Relaxed structures from a DFT study of one H2O molecule in amorphous Y2O3

They can include metastable forms, forms that only their symmetry keeps from distorting, and reference structures, such as a clean host or a free molecule. Many lattices were held, and may come from another functional. Learned potentials proposed many of the starting structures, and made any amorphous part.

A cell of the film (63 O and 42 Y atoms), relaxed in r2SCAN+rVV10:
105
Lattice="11.4473 -0.6291 -0.2426 -0.6372 11.466 -0.0217 -0.2428 -0.0227 11.6724" pbc="T T T"
O 9.34 6.172 -0.135
O 9.149 3.271 -0.015
Y 2.102 6.52 0.026
O 3.513 0.375 0.169
O 6.887 1.125 0.237
O 9.587 -0.063 0.451
O 2.611 3.934 0.47
Y 4.689 4.581 0.61
O 5.148 9.82 0.607
O 7.941 8.946 0.886
Y 1.226 10.193 0.86
Y 0.316 4.136 1.147
O 4.005 6.814 1.064
Y 8.333 4.924 1.264
Y 6.124 7.791 1.303
O 10.752 8.532 1.311
Y 8.749 1.696 1.486
Y 2.603 1.949 1.616
Y 5.317 0.286 1.657
O 1.058 6.107 1.833
O 6.336 5.498 1.862
O 4.723 2.765 1.995
Y 9.329 10.031 2.216
O 10.356 2.984 2.432
O 0.801 0.223 2.465
O 1.835 8.867 2.62
O 3.481 0.301 3.046
O 1.568 3.213 3.005
O 9.253 5.967 3.012
Y -0.126 7.543 2.954
O 7.754 3.114 3.053
Y 3.434 7.422 3.22
O 9.388 0.52 3.334
O 5.525 8.106 3.354
Y 5.774 4.072 3.633
O 6.251 0.087 3.659
Y 0.018 1.924 3.844
O 8.217 9.216 4.023
O 3.905 5.416 4.122
Y 1.159 10.475 4.116
Y 9.845 4.135 4.246
Y 7.768 1.393 4.675
O 0.413 6.107 4.706
Y 8.123 7.094 4.71
O -0.362 8.979 4.664
Y 6.091 9.635 4.83
Y 1.986 4.413 4.887
Y 4.409 0.819 4.96
O 6.647 5.483 5.065
O 3.64 8.221 5.313
O 0.432 0.444 5.357
O 5.812 2.563 5.433
O 0.024 3.442 5.481
O 2.913 2.337 5.834
O 8.794 2.861 5.849
Y 9.572 10.097 5.756
O 9.277 5.51 5.905
O 2.236 10.983 5.902
Y 4.858 6.48 6.032
O 8.279 -0.297 6.137
O 6.58 8.006 6.326
O 4.892 10.863 6.35
Y -0.323 7.365 6.404
O 9.361 8.071 6.417
O 3.002 5.087 6.773
Y 7.591 4.458 6.895
Y 3.287 9.459 7.075
Y 10.551 3.022 7.24
Y 1.619 0.894 7.276
Y 4.322 3.162 7.289
O 5.534 4.905 7.542
O 1.361 8.222 7.571
Y 7.001 0.052 7.932
O 0.08 5.554 8
O -0.702 11.037 7.983
Y 8.073 8.012 8.094
Y 2.204 6.303 8.295
O 4.089 7.616 8.342
O 5.816 1.833 8.57
O 8.833 3.548 8.599
O 0.171 2.262 8.721
O 7.694 6.01 8.671
O 2.241 10.829 8.695
O 2.992 2.26 8.83
Y 0.396 9.523 9.13
O 10.153 7.426 9.162
O 5.072 10.519 9.45
O 8.375 0.709 9.535
Y 5.576 5.922 9.465
Y 9.812 5.294 9.632
O 8.148 9.514 9.645
Y 4.168 0.703 9.823
Y 10.535 0.216 10.039
Y 7.414 2.615 10.112
Y 1.549 3.416 10.096
O 3.219 5.444 10.076
Y 4.048 8.818 10.407
O 5.795 7.641 10.731
O 6.031 4.251 10.826
O 0.278 5.173 10.784
O 1.81 8.579 10.899
O -0.446 10.502 10.912
Y 9.333 8.272 11.146
Y 6.842 10.53 11.105
O 0.471 2.189 11.591

A cell of the film with one added H2O (2 H, 64 O and 42 Y atoms), relaxed in r2SCAN+rVV10:
108
Lattice="11.4473 -0.6291 -0.2426 -0.6372 11.466 -0.0217 -0.2428 -0.0227 11.6724" pbc="T T T"
O 9.302 6.185 -0.169
O 9.122 3.305 -0.04
Y 2.058 6.544 0.039
O 3.489 0.368 0.202
O 6.827 1.122 0.335
O 9.584 -0.104 0.48
O 2.586 3.946 0.499
Y 4.652 4.62 0.62
O 5.126 9.791 0.652
Y 1.173 10.226 0.825
O 7.937 8.921 0.894
Y 0.292 4.122 1.104
O 3.978 6.849 1.073
Y 8.341 4.936 1.268
Y 6.133 7.774 1.326
O 10.741 8.528 1.269
Y 8.76 1.687 1.44
Y 2.617 1.968 1.64
Y 5.292 0.255 1.695
O 0.979 6.109 1.809
O 6.336 5.506 1.854
O 4.696 2.803 2.011
Y 9.331 10.025 2.21
O 0.814 0.228 2.449
O 10.343 2.988 2.405
O 1.832 8.891 2.61
Y -0.122 7.577 2.95
O 7.738 3.115 3.011
O 1.556 3.225 3.003
O 9.262 5.991 3.004
O 3.487 0.353 3.101
Y 3.444 7.457 3.238
O 9.384 0.522 3.311
O 5.548 8.085 3.381
Y 5.768 4.08 3.618
O 6.237 0.063 3.695
Y 0.011 1.928 3.823
O 8.218 9.202 4.02
O 3.907 5.442 4.114
Y 1.197 10.509 4.105
Y 9.879 4.156 4.215
Y 7.756 1.433 4.607
O 0.445 6.141 4.697
Y 8.113 7.082 4.7
O -0.376 9.044 4.657
Y 2.017 4.416 4.877
Y 6.098 9.626 4.853
Y 4.442 0.814 5.011
O 6.645 5.479 5.062
O 0.469 0.468 5.344
O 3.672 8.244 5.327
O 5.839 2.58 5.423
O 0.059 3.467 5.433
Y 9.658 10.024 5.691
O 8.829 2.883 5.766
O 2.944 2.339 5.861
O 9.281 5.51 5.883
O 2.269 10.97 5.909
Y 4.861 6.474 6.04
O 8.284 -0.333 6.066
O 6.591 7.99 6.342
Y -0.311 7.352 6.408
O 9.372 8.046 6.414
O 4.933 10.845 6.417
H 8.979 0.47 6.849
O 3.012 5.087 6.783
Y 7.609 4.424 6.858
Y 3.301 9.458 7.109
Y 10.648 3.012 7.178
Y 1.649 0.897 7.287
Y 4.359 3.146 7.311
O 5.557 4.891 7.536
O 1.373 8.223 7.57
O 9.463 0.985 7.676
O -0.67 11.015 7.949
Y 7.022 -0.072 8.048
H 8.912 1.724 8.048
O 0.071 5.599 7.977
Y 8.082 7.968 8.082
Y 2.201 6.303 8.304
O 4.1 7.599 8.351
O 5.855 1.758 8.554
O 8.826 3.437 8.574
O 0.385 2.326 8.658
O 7.712 5.953 8.666
O 2.229 10.844 8.703
O 3.101 2.287 8.897
Y 0.392 9.518 9.124
O 10.135 7.418 9.161
Y 5.572 5.92 9.455
O 5.031 10.466 9.501
Y 9.79 5.264 9.623
O 8.07 9.553 9.562
O 8.208 0.698 9.811
Y 10.489 0.239 9.886
Y 4.169 0.677 9.86
Y 7.329 2.632 10.146
Y 1.603 3.427 10.103
O 3.212 5.487 10.109
Y 4.037 8.764 10.463
O 5.946 4.243 10.814
O 0.278 5.186 10.754
O 5.804 7.609 10.756
O 1.781 8.595 10.899
O -0.497 10.537 10.863
Y 9.3 8.29 11.117
Y 6.816 10.527 11.171
O 0.417 2.206 11.525

A cell of the film (63 O and 42 Y atoms), relaxed in r2SCAN+rVV10:
105
Lattice="11.4549 0.092 0.0889 0.0923 11.5717 -0.1249 0.0897 -0.1228 11.455" pbc="T T T"
Y 5.282 8.991 0.146
O 0.703 0.8 0.202
O 4.035 1.576 0.289
Y 2.955 5.945 0.388
O 7.131 5.244 0.486
Y 11.156 8.176 0.464
O 6.615 10.895 0.462
O 9.655 6.486 0.621
O 9.261 0.545 0.741
O 6.926 2.195 1.046
O 10.253 3.585 0.992
O 7.302 8.299 1.052
O 3.839 10.406 1.199
Y 5.469 3.791 1.541
O 1.172 6.906 1.524
O 4.155 7.593 1.454
Y 8.482 10.146 1.532
Y 5.151 0.533 1.922
Y 8.827 2.242 2.203
O 3.626 4.896 2.213
Y 2.518 8.915 2.221
Y 0.206 0.105 2.296
Y 11.11 5.366 2.305
Y 7.768 6.562 2.298
O 10.587 9.57 2.279
O 0.941 2.182 3.065
O 4.433 2.32 3.107
O 6.459 4.928 3.2
O 1.699 10.586 3.313
Y 4.603 6.486 3.449
O 9.763 6.695 3.421
O 9.896 0.798 3.591
Y 2.63 3.602 3.69
O 5.157 11.049 3.717
O 7.275 1.832 3.798
O 8.031 9.944 3.766
O 9.547 3.807 3.851
O 6.454 7.534 3.904
O 0.802 5.19 4.1
O 3.222 8.216 4.243
Y 9.95 8.81 4.38
Y 11.054 2.307 4.803
Y 7.398 3.777 4.798
Y 6.018 9.418 4.779
O 3.595 5.321 4.937
Y 8.193 0.283 4.988
Y 4.728 1.297 5.064
Y 10.338 5.514 5.435
Y 1.995 10.2 5.438
Y 1.935 6.738 5.535
O 0.4 8.617 5.491
O 3.001 2.705 5.669
O 0.501 0.48 5.962
O 9.289 7.41 5.997
O 5.851 2.957 6.077
O 6.405 -0.009 6.341
O 9.287 10.275 6.299
O 3.318 0.153 6.39
O 11.328 3.526 6.538
O 8.5 4.748 6.505
O 8.894 1.737 6.641
Y 4.101 4.322 6.892
O 0.191 6.235 6.968
O 6.039 8.79 7.033
Y 1.817 1.785 7.304
Y 7.641 6.743 7.28
O 2.917 6.199 7.378
O 2.974 9.13 7.355
Y 10.416 0.183 7.54
Y 10.664 8.256 7.603
O 5.685 5.795 7.68
Y 6.786 1.95 7.792
Y 7.628 10.207 7.836
Y 9.751 3.481 7.993
Y 4.353 10.893 8.004
O 2.454 3.605 8.335
Y 4.467 7.546 8.279
O 0.161 10.059 8.438
O 8.601 8.376 8.492
O 5.258 3.218 8.706
Y 1.269 5.494 8.827
O 6.172 0.178 9.038
O 11.248 1.653 8.971
O 2.895 0.799 9.143
O 9.009 11.451 9.124
O 8.309 5.732 9.233
Y 1.862 8.818 9.339
O 8.003 2.881 9.536
O 10.866 4.361 9.642
O 0.145 7.43 9.551
Y 6.24 4.966 9.731
O 2.891 6.922 9.915
O 3.982 9.676 9.861
O 6.073 7.441 9.967
Y 3.635 2.831 10.08
Y 8.283 7.585 10.513
Y 10.78 11.06 10.46
Y 7.504 0.819 10.762
Y 0.337 2.669 10.794
O 1.879 4.112 11.006
Y 9.086 4.523 10.98
O 4.67 4.472 11.114
O 9.6 9.301 11.129
Y 2.904 11.366 11.058
O 1.263 9.614 11.349

A cell of the film with one added H2O (2 H, 64 O and 42 Y atoms), relaxed in r2SCAN+rVV10:
108
Lattice="11.4549 0.092 0.0889 0.0923 11.5717 -0.1249 0.0897 -0.1228 11.455" pbc="T T T"
O 0.526 0.74 0.078
Y 5.254 8.947 0.14
O 1.14 9.722 0.108
O 4.17 1.535 0.219
Y 2.981 5.909 0.41
O 6.587 10.841 0.418
O 7.143 5.155 0.486
Y 11.129 8.063 0.514
O 9.601 6.462 0.597
O 9.199 0.438 0.754
O 10.224 3.5 0.904
O 6.915 2.133 1.049
O 7.264 8.226 1.05
O 3.876 10.306 1.234
Y 5.506 3.784 1.534
O 1.208 6.836 1.519
O 4.185 7.55 1.48
Y 8.39 10.064 1.512
Y 5.188 0.493 1.913
Y 0.114 11.311 1.95
Y 8.846 2.21 2.145
O 2.308 0.831 2.199
O 3.733 4.948 2.25
Y 2.549 8.822 2.235
Y 7.848 6.5 2.293
O 10.491 9.471 2.281
Y 11.235 5.152 2.408
H 2.942 1.568 2.467
H 2.337 0.092 2.889
O 0.796 3.125 2.958
O 4.308 2.302 3.062
O 6.504 4.914 3.211
O 1.578 10.461 3.33
O 9.794 6.646 3.435
O 10.007 0.806 3.505
Y 4.721 6.528 3.478
O 8 9.976 3.738
O 5.066 11.081 3.726
O 7.284 1.823 3.758
O 9.576 3.799 3.83
Y 2.669 3.875 3.801
O 6.564 7.555 3.953
O 0.916 5.516 4.233
O 3.355 8.306 4.294
Y 9.913 8.761 4.407
Y 11.163 2.341 4.663
Y 7.464 3.764 4.796
Y 5.955 9.443 4.784
Y 8.234 0.289 4.941
O 3.706 5.446 5.02
Y 4.71 1.327 5.065
Y 10.417 5.547 5.463
O 0.392 8.66 5.537
Y 1.989 10.212 5.473
Y 2.005 6.867 5.641
O 2.987 2.744 5.662
O 0.528 0.502 5.908
O 9.329 7.405 6.037
O 5.864 2.966 6.051
O 6.443 -0.007 6.266
O 9.283 10.274 6.261
O 3.318 0.181 6.429
O 11.323 3.535 6.43
O 8.524 4.756 6.493
O 8.884 1.739 6.61
Y 4.128 4.328 6.931
O 0.233 6.266 7.039
O 6.009 8.793 7.023
Y 1.787 1.816 7.307
Y 7.644 6.731 7.263
O 2.918 9.11 7.409
Y 10.422 0.186 7.471
O 2.949 6.176 7.464
Y 10.674 8.258 7.642
O 5.7 5.784 7.703
Y 6.803 1.931 7.751
Y 7.599 10.205 7.778
Y 9.778 3.465 7.944
Y 4.269 10.927 8.101
O 2.451 3.605 8.343
Y 4.473 7.541 8.307
O 0.151 10.074 8.442
O 8.582 8.394 8.483
O 5.255 3.183 8.685
O 11.238 1.718 8.827
Y 1.295 5.51 8.877
O 6.138 0.165 8.987
O 8.967 11.488 9.067
O 2.795 0.808 9.217
O 8.306 5.737 9.212
Y 1.855 8.851 9.447
O 7.987 2.884 9.502
O 10.882 4.365 9.602
O 0.153 7.45 9.616
Y 6.268 4.909 9.72
O 3.921 9.72 9.932
O 2.901 6.969 9.981
O 6.055 7.419 9.961
Y 3.645 2.81 10.077
Y 10.657 11 10.393
Y 8.255 7.568 10.494
Y 7.434 0.803 10.739
Y 0.342 2.64 10.718
Y 9.113 4.52 10.947
O 1.898 4.08 11.006
O 4.686 4.442 11.111
O 9.585 9.242 11.134
Y 2.852 11.411 11.219

A cell of the film with one added H2O (2 H, 64 O and 42 Y atoms), relaxed in r2SCAN+rVV10:
108
Lattice="11.4549 0.092 0.0889 0.0923 11.5717 -0.1249 0.0897 -0.1228 11.455" pbc="T T T"
O 1.055 9.739 0.004
Y 5.217 9 0.14
O 0.613 0.77 0.22
O 3.938 1.577 0.311
Y 2.977 5.934 0.411
O 6.546 10.893 0.425
O 7.121 5.23 0.463
Y 11.096 8.057 0.459
O 9.57 6.485 0.58
O 9.248 0.429 0.802
O 10.162 3.53 0.916
O 6.93 2.161 1.036
O 7.218 8.267 1.048
O 3.766 10.412 1.219
Y 5.563 3.849 1.541
O 1.205 6.904 1.516
O 4.162 7.609 1.485
Y 8.338 10.078 1.515
Y 5.116 0.582 1.891
Y 11.461 11.323 2.022
Y 8.868 2.218 2.183
O 3.755 4.975 2.233
Y 2.507 8.84 2.223
Y 7.834 6.544 2.29
O 10.441 9.418 2.269
Y 11.244 5.194 2.391
O 0.832 3.224 2.721
O 4.625 2.427 3.109
O 6.548 4.968 3.219
O 1.529 10.498 3.273
O 9.756 6.63 3.447
H 1.955 0.195 3.542
O 10.082 0.832 3.545
Y 4.686 6.551 3.497
Y 2.776 3.693 3.669
O 5.151 11.088 3.668
O 2.167 1.203 3.825
O 7.383 1.827 3.806
O 8.046 9.997 3.764
O 9.637 3.764 3.863
O 6.528 7.598 3.966
O 0.864 5.423 4.242
O 3.234 8.282 4.28
Y 9.896 8.72 4.412
Y 11.363 2.35 4.554
H 2.306 1.13 4.793
Y 7.468 3.77 4.791
Y 6.02 9.512 4.793
Y 8.32 0.309 4.987
Y 4.798 1.323 5.041
O 3.679 5.379 4.972
Y 10.392 5.481 5.455
O 0.371 8.599 5.524
Y 1.987 10.112 5.498
Y 1.958 6.764 5.603
O 3.028 2.727 5.714
O 0.569 0.444 5.966
O 9.307 7.361 6.03
O 5.892 2.983 6.066
O 6.473 0.012 6.26
O 3.351 0.119 6.349
O 9.312 10.241 6.294
O 11.348 3.408 6.434
O 8.532 4.698 6.531
O 8.868 1.673 6.731
Y 4.118 4.321 6.912
O 0.194 6.202 7.036
O 5.891 8.95 7.083
Y 7.663 6.673 7.273
Y 1.806 1.795 7.351
O 2.931 6.168 7.446
O 2.877 9.101 7.391
Y 10.451 0.17 7.496
Y 10.65 8.221 7.632
O 5.689 5.817 7.684
Y 6.799 1.956 7.776
Y 7.623 10.223 7.804
Y 9.814 3.4 7.956
Y 4.335 10.865 8.01
Y 4.451 7.548 8.3
O 2.447 3.6 8.354
O 8.549 8.371 8.47
O 11.593 10.125 8.54
O 5.25 3.218 8.704
Y 1.285 5.48 8.884
O 6.153 0.183 9.009
O 11.261 1.633 8.961
O 8.99 11.453 9.112
O 2.872 0.795 9.153
O 8.275 5.749 9.219
Y 1.831 8.815 9.404
O 7.999 2.873 9.527
O 10.874 4.326 9.624
Y 6.224 4.956 9.729
O 11.585 7.506 9.679
O 3.917 9.698 9.886
O 2.889 6.957 9.968
O 6.01 7.437 9.985
Y 3.627 2.832 10.085
Y 10.708 11.019 10.401
Y 8.214 7.582 10.501
Y 7.486 0.813 10.74
Y 0.34 2.666 10.842
Y 9.08 4.522 10.932
O 1.874 4.147 10.983
O 4.668 4.452 11.117
O 9.555 9.267 11.124
Y 2.833 11.378 11.084

A cell of the film (63 O and 42 Y atoms), relaxed in r2SCAN+rVV10:
105
Lattice="11.4549 0.092 0.0889 0.0923 11.5717 -0.1249 0.0897 -0.1228 11.455" pbc="T T T"
O 1.11 9.722 0.03
Y 5.246 8.992 0.135
O 0.63 0.769 0.197
O 4.002 1.569 0.286
Y 2.967 5.941 0.406
O 6.578 10.878 0.435
O 7.122 5.201 0.475
Y 11.121 8.052 0.494
O 9.573 6.479 0.579
O 9.239 0.452 0.781
O 10.209 3.523 0.934
O 6.922 2.159 1.044
O 7.247 8.255 1.054
O 3.821 10.417 1.204
Y 5.521 3.818 1.538
O 1.188 6.839 1.526
O 4.147 7.623 1.467
Y 8.379 10.08 1.521
Y 5.135 0.555 1.907
Y 11.543 11.406 2.084
Y 8.853 2.211 2.181
O 3.74 4.976 2.228
Y 2.525 8.92 2.22
Y 7.839 6.521 2.289
O 10.5 9.462 2.285
Y 11.249 5.126 2.419
O 0.857 2.966 2.896
O 4.456 2.352 3.104
O 6.523 4.938 3.21
O 1.621 10.632 3.264
O 9.795 6.616 3.428
Y 4.68 6.564 3.466
O 10.009 0.807 3.555
Y 2.734 3.767 3.724
O 5.13 11.074 3.697
O 7.334 1.828 3.792
O 8.033 9.972 3.762
O 9.616 3.777 3.856
O 6.534 7.571 3.955
O 0.895 5.396 4.226
O 3.27 8.315 4.26
Y 9.91 8.734 4.401
Y 11.225 2.321 4.675
Y 7.451 3.769 4.796
Y 6 9.475 4.792
Y 8.262 0.291 4.98
O 3.689 5.421 4.978
Y 4.736 1.315 5.053
Y 1.993 10.221 5.404
Y 10.403 5.502 5.467
O 0.388 8.651 5.492
Y 1.976 6.828 5.6
O 2.987 2.72 5.651
O 0.531 0.484 5.94
O 9.314 7.376 6.025
O 5.863 2.971 6.057
O 6.444 0 6.284
O 9.297 10.251 6.296
O 3.334 0.148 6.388
O 11.321 3.491 6.468
O 8.523 4.722 6.515
O 8.874 1.697 6.685
Y 4.114 4.329 6.905
O 0.218 6.256 7.016
O 5.931 8.897 7.069
Y 1.82 1.784 7.31
Y 7.658 6.693 7.275
O 2.931 6.173 7.432
O 2.895 9.102 7.38
Y 10.436 0.171 7.509
Y 10.662 8.253 7.623
O 5.689 5.805 7.684
Y 6.783 1.944 7.771
Y 7.617 10.212 7.812
Y 9.777 3.425 7.97
Y 4.327 10.86 8.014
O 2.448 3.597 8.332
Y 4.454 7.543 8.297
O 8.571 8.372 8.476
O 11.599 10.144 8.551
O 5.248 3.215 8.692
O 11.252 1.659 8.924
Y 1.28 5.489 8.861
O 6.153 0.174 9.014
O 8.996 11.449 9.115
O 2.865 0.794 9.156
O 8.288 5.733 9.221
Y 1.839 8.82 9.402
O 7.99 2.866 9.524
O 10.87 4.342 9.622
O 0.135 7.423 9.593
Y 6.234 4.948 9.729
O 3.931 9.69 9.887
O 2.886 6.946 9.952
O 6.036 7.433 9.975
Y 3.629 2.827 10.076
Y 10.712 11.006 10.431
Y 8.245 7.575 10.503
Y 7.481 0.809 10.746
Y 0.342 2.651 10.786
O 1.878 4.117 10.993
Y 9.089 4.516 10.953
O 4.667 4.453 11.113
O 9.579 9.256 11.142
Y 2.86 11.382 11.085

A cell of the film (63 O and 42 Y atoms), relaxed in r2SCAN+rVV10:
105
Lattice="11.4605 0.2655 0.0945 0.2655 11.884 0.126 0.0944 0.126 11.3829" pbc="T T T"
O 10.149 7.98 0.407
O 10.345 11.262 0.387
O 7.194 8.753 0.529
Y 3.495 6.978 0.629
O 1.417 7.473 0.614
O 9.979 2.413 0.677
O 10.632 5.062 0.711
O 7.309 3.066 0.834
O 1.409 2.034 0.898
O 7.747 5.724 1.056
Y 2.853 0.409 1.171
Y 6.133 1.294 1.313
O 4.72 5.191 1.324
Y 0.26 9.419 1.267
Y 3.059 3.695 1.459
O 7.158 11.085 1.803
Y 11.042 1.034 1.987
Y 9.085 3.985 1.997
Y 0.318 6.135 2.009
Y 8.523 7.676 1.974
Y 5.463 9.401 2.044
O 1.49 11.008 1.962
O 4.151 1.931 2.211
O 3.856 7.914 2.622
O 1.61 4.614 2.915
Y 6.143 5.486 2.931
O 4.212 11.133 2.879
O 0.38 8.188 3.085
O 9.839 6.152 3.156
O 6.567 7.576 3.22
O 6.711 1.314 3.438
O 10.252 11.414 3.469
O 8.702 9.062 3.633
O 1.02 0.924 3.734
O 10.17 2.691 3.694
Y 8.036 11.241 3.84
O 7.799 4.405 3.878
Y 2.301 10.738 4.09
Y 4.558 1.21 4.288
Y 0.927 3.101 4.388
O 4.682 5.299 4.42
Y 3.646 7.216 4.649
Y 10.59 9.266 4.708
Y 7.662 2.532 5.042
Y 10.618 0.779 5.122
O 6.363 10.375 5.067
O 2.88 2.594 5.212
Y 9.425 5.374 5.152
Y 7.227 8.305 5.228
O 0.478 10.536 5.509
O 2.903 9.115 5.624
O 8.491 0.594 5.687
O 5.681 2.527 5.712
O 3.581 11.781 5.668
O 11.376 4.819 5.984
Y 4.223 4.06 6.137
O 5.251 7.906 6.104
O 8.809 9.636 6.3
O 0.314 1.776 6.388
O 2.871 5.946 6.444
O 11.279 8.017 6.421
O 8.316 6.707 6.503
O 8.786 3.743 6.61
Y 4.809 10.199 6.583
Y 2.329 1.217 7.005
Y 1.3 9.389 7.145
Y 0.862 6.01 7.266
Y 8.007 11.314 7.617
Y 10.768 3.442 7.814
O 5.208 5.093 7.833
Y 4.184 7.086 7.898
Y 9.449 8.304 7.879
O 5.882 11.783 7.913
Y 7.42 4.871 7.973
O 3.62 2.583 8.12
O 2.142 11.182 8.255
O 2.049 7.646 8.487
O 4.75 9.116 8.597
O 1.106 4.225 8.66
O 11.038 9.71 8.729
O 10.7 6.839 9.01
O 7.921 9.509 9.147
O 9.27 12.142 9.2
Y 5.281 1.548 9.312
O 6.872 3.218 9.314
Y 3.312 4.37 9.434
O 11.19 2.015 9.482
O 9.441 4.226 9.513
O 7.425 6.375 9.608
Y 11.43 11.699 9.72
Y 3.449 10.302 9.939
O 4.592 6.421 10.092
Y 0.544 7.942 10.06
Y 6.297 8.267 10.084
Y 8.681 2.215 10.31
Y 9.39 6.134 10.634
O 3.973 0.219 10.685
O 6.947 0.76 10.712
O 1.405 9.979 10.683
Y 0.341 3.386 10.833
O 4.512 3.216 10.852
Y 6.227 4.715 11.03
Y 8.356 10.776 11.148
O 2.154 4.878 11.243
O 4.572 9.038 11.455

A cell of the film with one added H2O (2 H, 64 O and 42 Y atoms), relaxed in r2SCAN+rVV10:
108
Lattice="11.4605 0.2655 0.0945 0.2655 11.884 0.126 0.0944 0.126 11.3829" pbc="T T T"
O 4.534 9.008 0.151
O 10.224 7.818 0.447
O 10.374 11.191 0.422
O 9.924 2.324 0.637
O 10.559 4.944 0.647
O 1.467 7.463 0.62
O 7.256 8.782 0.576
Y 3.556 7.103 0.733
O 7.237 3.087 0.821
O 1.358 1.988 0.863
O 7.709 5.717 1.027
Y 2.824 0.403 1.19
Y 6.098 1.302 1.314
Y 3.031 3.696 1.343
O 4.658 5.226 1.341
Y 0.285 9.372 1.263
Y 0.242 6.042 1.801
O 7.172 11.127 1.812
Y 11.018 0.988 1.974
Y 9.04 3.922 1.965
Y 8.518 7.623 1.987
O 1.496 10.947 1.994
Y 5.522 9.47 2.15
O 4.117 1.973 2.182
O 3.853 8.071 2.723
O 1.561 4.556 2.835
Y 6.13 5.405 2.925
O 4.234 11.207 2.894
O 9.84 6.059 3.082
O 0.269 8.132 3.092
O 6.554 7.491 3.25
O 6.682 1.324 3.442
O 10.225 11.395 3.486
O 10.169 2.625 3.645
O 8.67 9.052 3.622
O 1.05 0.899 3.705
O 7.795 4.35 3.861
H 1.648 5.709 3.935
H 1.026 7.27 3.945
Y 8.002 11.249 3.862
Y 2.352 10.72 4.11
Y 4.518 1.249 4.276
Y 0.934 3.042 4.351
O 4.705 5.287 4.47
O 1.583 6.553 4.501
Y 3.77 7.249 4.716
Y 10.531 9.334 4.728
O 6.28 10.296 4.92
Y 10.616 0.777 5.104
Y 7.648 2.506 5.063
Y 9.423 5.343 5.101
O 2.888 2.629 5.22
Y 7.239 8.274 5.234
O 0.504 10.549 5.491
O 8.494 0.575 5.704
O 2.958 9.137 5.682
O 3.595 11.801 5.692
O 5.686 2.468 5.754
O 11.364 4.783 5.922
Y 4.283 4.041 6.208
O 5.334 7.929 6.23
O 0.316 1.781 6.335
O 8.755 9.656 6.309
O 11.246 8.112 6.436
O 8.369 6.696 6.476
O 8.787 3.735 6.578
Y 4.85 10.218 6.602
O 3.007 5.815 6.731
Y 2.307 1.23 7.012
Y 0.909 6.05 7.074
Y 1.314 9.421 7.155
Y 8.034 11.336 7.684
Y 10.777 3.461 7.763
O 5.3 5.089 7.921
Y 9.463 8.309 7.885
O 5.918 11.815 7.907
Y 7.479 4.889 7.976
Y 4.262 7.103 7.99
O 3.59 2.611 8.112
O 2.138 11.207 8.286
O 2.072 7.685 8.449
O 1.057 4.262 8.574
O 4.783 9.178 8.655
O 11.051 9.714 8.758
O 10.709 6.84 8.982
O 7.952 9.547 9.19
Y 5.25 1.599 9.307
O 6.858 3.225 9.311
Y 3.195 4.434 9.338
O 9.289 12.155 9.263
O 11.255 1.991 9.394
O 9.423 4.211 9.46
O 7.443 6.438 9.579
Y 11.454 11.687 9.75
Y 0.597 7.901 10.019
Y 3.469 10.34 9.964
Y 6.331 8.326 10.135
O 4.614 6.515 10.175
Y 8.62 2.229 10.283
Y 9.385 6.123 10.598
O 3.953 0.285 10.697
O 6.911 0.772 10.707
O 1.434 9.953 10.696
Y 0.304 3.312 10.771
O 4.44 3.307 10.79
Y 6.151 4.769 10.972
O 2.017 4.846 11.174
Y 8.363 10.815 11.183

A cell of the film with one added H2O (2 H, 64 O and 42 Y atoms), relaxed in r2SCAN+rVV10:
108
Lattice="11.4605 0.2655 0.0945 0.2655 11.884 0.126 0.0944 0.126 11.3829" pbc="T T T"
O 10.185 7.945 0.408
O 10.316 11.223 0.366
O 7.217 8.759 0.531
Y 3.504 6.978 0.629
O 1.443 7.526 0.573
O 9.98 2.379 0.702
O 10.655 5.011 0.665
O 7.322 3.081 0.823
O 1.391 2.079 1.108
O 7.767 5.733 1.062
Y 2.848 0.427 1.235
Y 0.277 9.429 1.234
Y 6.155 1.311 1.33
O 4.746 5.199 1.326
Y 3.071 3.723 1.53
O 7.154 11.094 1.82
Y 0.331 6.13 1.935
Y 9.105 3.993 1.99
Y 8.547 7.684 1.973
Y 5.48 9.392 2.033
O 1.471 11.027 1.969
Y 11.032 1.049 2.07
O 4.182 1.941 2.224
O 3.865 7.909 2.612
O 4.224 11.116 2.848
Y 6.166 5.503 2.932
O 1.626 4.669 2.957
O 0.359 8.193 3.036
O 9.873 6.136 3.121
O 6.576 7.593 3.225
O 6.75 1.33 3.445
O 10.241 11.419 3.513
O 8.693 9.065 3.64
O 10.188 2.686 3.714
O 1.012 0.895 3.811
O 7.824 4.423 3.874
Y 8.039 11.244 3.869
Y 2.301 10.713 4.082
Y 4.609 1.211 4.287
Y 0.929 3.108 4.378
O 4.683 5.273 4.399
Y 3.624 7.184 4.624
Y 10.596 9.261 4.691
Y 7.684 2.555 5.05
Y 9.446 5.411 5.14
Y 10.623 0.762 5.185
O 2.895 2.583 5.188
Y 7.208 8.331 5.245
O 6.392 10.43 5.189
O 0.484 10.52 5.519
O 2.882 9.082 5.567
O 3.613 11.768 5.564
O 8.488 0.618 5.722
O 5.699 2.52 5.735
O 11.388 4.805 5.972
Y 4.228 4.059 6.139
O 5.221 7.911 6.075
O 8.841 9.651 6.279
O 2.87 5.929 6.438
O 11.279 7.979 6.391
O 0.323 1.734 6.475
O 8.313 6.732 6.497
O 8.797 3.781 6.585
Y 4.727 10.199 6.63
Y 2.364 1.151 6.909
Y 1.323 9.347 7.119
Y 0.864 5.991 7.27
Y 7.941 11.286 7.581
Y 10.728 3.47 7.821
O 5.228 5.104 7.813
Y 4.205 7.068 7.876
Y 9.462 8.321 7.856
O 5.828 11.795 7.946
Y 7.445 4.89 7.976
O 2.52 10.998 8.028
O 3.584 2.631 8.087
O 2.061 7.618 8.487
O 4.809 9.062 8.611
O 1.065 4.233 8.704
O 11.063 9.751 8.693
H 2.547 2.158 9.03
O 10.703 6.87 8.998
O 7.913 9.475 9.12
O 9.167 12.048 9.234
Y 5.321 1.583 9.296
O 6.844 3.213 9.287
O 9.319 4.294 9.436
O 10.804 2.049 9.482
Y 3.293 4.449 9.501
O 7.404 6.367 9.636
O 1.951 1.637 9.7
Y 11.327 11.741 9.743
Y 3.483 10.271 9.919
Y 0.544 7.977 10.032
H 2.69 1.101 10.142
O 4.562 6.387 10.091
Y 6.32 8.246 10.085
Y 8.659 2.24 10.295
Y 9.408 6.128 10.622
O 1.407 10.051 10.614
O 3.901 0.257 10.685
O 6.894 0.777 10.72
O 4.5 3.232 10.84
Y 0.382 3.258 10.854
Y 6.236 4.721 11.028
Y 8.319 10.789 11.125
O 2.159 4.904 11.315
O 4.596 9.03 11.451
